Relaxed point defects in Ba2Fe6O11 (Pnnm)

Each is one defect in a periodic cell, named by the atoms that it adds and removes. Nearby atoms may have rearranged, and its site needn't be the most stable one. Unless it was free, the lattice is the bulk crystal's, which may come from another functional.

One interstitial Li atom (Ba16Fe48LiO88, net moment 1 μB), relaxed in r2SCAN+U with the lattice free:
153
Lattice="5.2038 0.0075 8.9193 5.2122 0.008 -8.9242 -15.5895 23.0735 0.0066" pbc="T T T"
O 4.463 1.172 -7.44
Fe -2.603 11.626 -7.397
O -9.621 21.905 -7.437
O 2.55 3.559 -7.307
Fe -5.769 16.383 -7.165
O -7.601 19.575 -7.248
Fe 0.599 6.584 -7.086
Fe 3.198 4.958 -6.286
Fe -8.318 18.168 -6.298
O -0.12 8.008 -6.172
Fe 0.063 9.854 -6.066
O -1.86 12.916 -6.072
O -3.387 10.427 -6.009
Fe -5.252 13.234 -6.026
O -5.23 15.099 -5.962
Fe -10.371 23.079 -5.95
Fe 2.612 0.012 -4.469
Ba -2.427 8.042 -4.475
O -0.849 10.236 -4.472
Fe -2.594 11.555 -4.48
Ba -5.74 19.862 -4.521
O 4.333 1.047 -4.445
Ba 0.573 3.252 -4.441
O 2.913 4.716 -4.448
O -4.354 12.846 -4.435
Ba -2.775 15.043 -4.391
O -8.085 18.353 -4.442
O -9.486 22.042 -4.433
O -6.814 21.935 -3.051
Fe 5.217 0.02 -2.956
O 1.661 1.124 -3.039
O 6.875 1.14 -3.044
O -1.816 12.69 -2.989
O -12.025 21.959 -3.037
O 0.023 7.969 -2.897
Fe 0.068 9.823 -2.893
O -3.361 10.254 -2.933
Fe -5.273 13.231 -2.849
O -5.044 15.076 -2.672
Fe 3.205 4.941 -2.608
Fe -8.383 18.115 -2.603
O 5.062 4.928 -2.356
O -5.02 18.192 -2.369
O -0.146 4.957 -2.314
O -2.768 6.595 -2.164
O -10.216 18.03 -2.226
O 2.469 6.575 -2.067
O -7.613 16.464 -2.148
O -2.423 16.539 -2.062
Fe -5.767 16.558 -1.861
Fe 0.617 6.6 -1.812
Fe 2.653 1.701 -1.576
Fe 7.866 1.721 -1.582
O 2.547 3.547 -1.589
Fe -2.608 11.491 -1.56
O -7.765 19.528 -1.58
Fe -13.027 21.399 -1.577
Fe -7.819 21.385 -1.588
O 4.447 1.172 -1.434
O -6.183 10.42 -1.405
O -0.934 10.369 -1.41
O -4.256 12.61 -1.422
O 0.885 12.794 -1.364
O -9.602 21.939 -1.426
Li -0.273 13.793 -0.056
Fe 0.004 0.005 -0.003
Fe 5.222 0.031 -0.006
O 1.684 1.259 0.002
O 6.899 1.279 -0.003
Ba 0.168 3.566 0.018
Ba 5.387 3.58 0.001
O 5.557 6.794 -0.016
O 0.296 6.867 0.02
Ba -2.085 8.272 -0.024
Ba 3.226 8.332 0.037
O -3.473 10.487 0.001
O 1.744 10.544 -0.033
Fe 0.008 11.373 0.014
Fe -5.203 11.501 0.004
O -6.904 12.596 -0.047
O -1.692 12.584 -0.013
Ba -3.363 14.758 -0.025
O -0.29 15.733 -0.037
O -5.569 16.402 0.011
Ba -10.525 19.589 -0.01
Ba -5.348 19.552 -0.003
O -12.059 21.845 0
O -6.857 21.822 -0.002
Ba -8.009 14.854 0.074
O 0.848 12.763 1.324
O -0.923 10.375 1.412
O -6.149 10.472 1.426
O -4.279 12.628 1.382
O 4.466 1.191 1.481
Fe -2.603 11.531 1.49
O -9.622 21.918 1.487
Fe 2.648 1.703 1.592
Fe 7.859 1.717 1.593
O 2.519 3.549 1.622
O -7.695 19.536 1.629
Fe -13.013 21.409 1.596
Fe -7.811 21.39 1.598
Fe 0.588 6.614 1.858
Fe -5.705 16.571 1.889
O -2.401 16.553 2.021
O 2.439 6.581 2.127
O -2.765 6.599 2.15
O -7.541 16.481 2.232
O -10.17 18.017 2.162
O 5.05 4.948 2.34
O -0.165 4.962 2.35
O -4.97 18.219 2.362
Fe 3.198 4.946 2.628
Fe -8.36 18.123 2.62
O -4.923 15.098 2.661
Fe -5.242 13.264 2.825
O -0.023 7.993 2.927
Fe 0.04 9.846 2.904
Fe 5.216 0.027 2.966
O -3.331 10.353 2.984
O -1.855 12.699 2.97
O 1.684 1.114 3.057
O 6.895 1.136 3.06
O -12.051 21.99 3.062
O -6.847 21.966 3.067
O -4.286 12.801 4.415
Ba -2.757 15.095 4.386
Fe 2.609 0.009 4.456
O 4.326 1.047 4.489
Ba 0.587 3.245 4.453
O 2.953 4.662 4.466
Ba -2.429 7.984 4.498
O -0.922 10.295 4.492
Fe -2.602 11.544 4.461
O -8.149 18.428 4.461
Ba -5.763 19.865 4.485
O -9.489 22.046 4.48
O -3.385 10.442 5.915
O -1.872 12.749 5.898
O -5.268 15.093 5.874
Fe -5.251 13.224 5.99
Fe -10.379 23.076 5.972
O -0.146 7.977 6.11
Fe 0.044 9.828 6.074
Fe 3.21 4.955 6.3
Fe -8.371 18.164 6.307
Fe 0.584 6.578 7.058
Fe -5.787 16.375 7.093
O 2.563 3.562 7.334
O -7.704 19.555 7.323
Fe -2.623 11.595 7.414
O 4.436 1.156 7.488
O -9.614 21.927 7.499
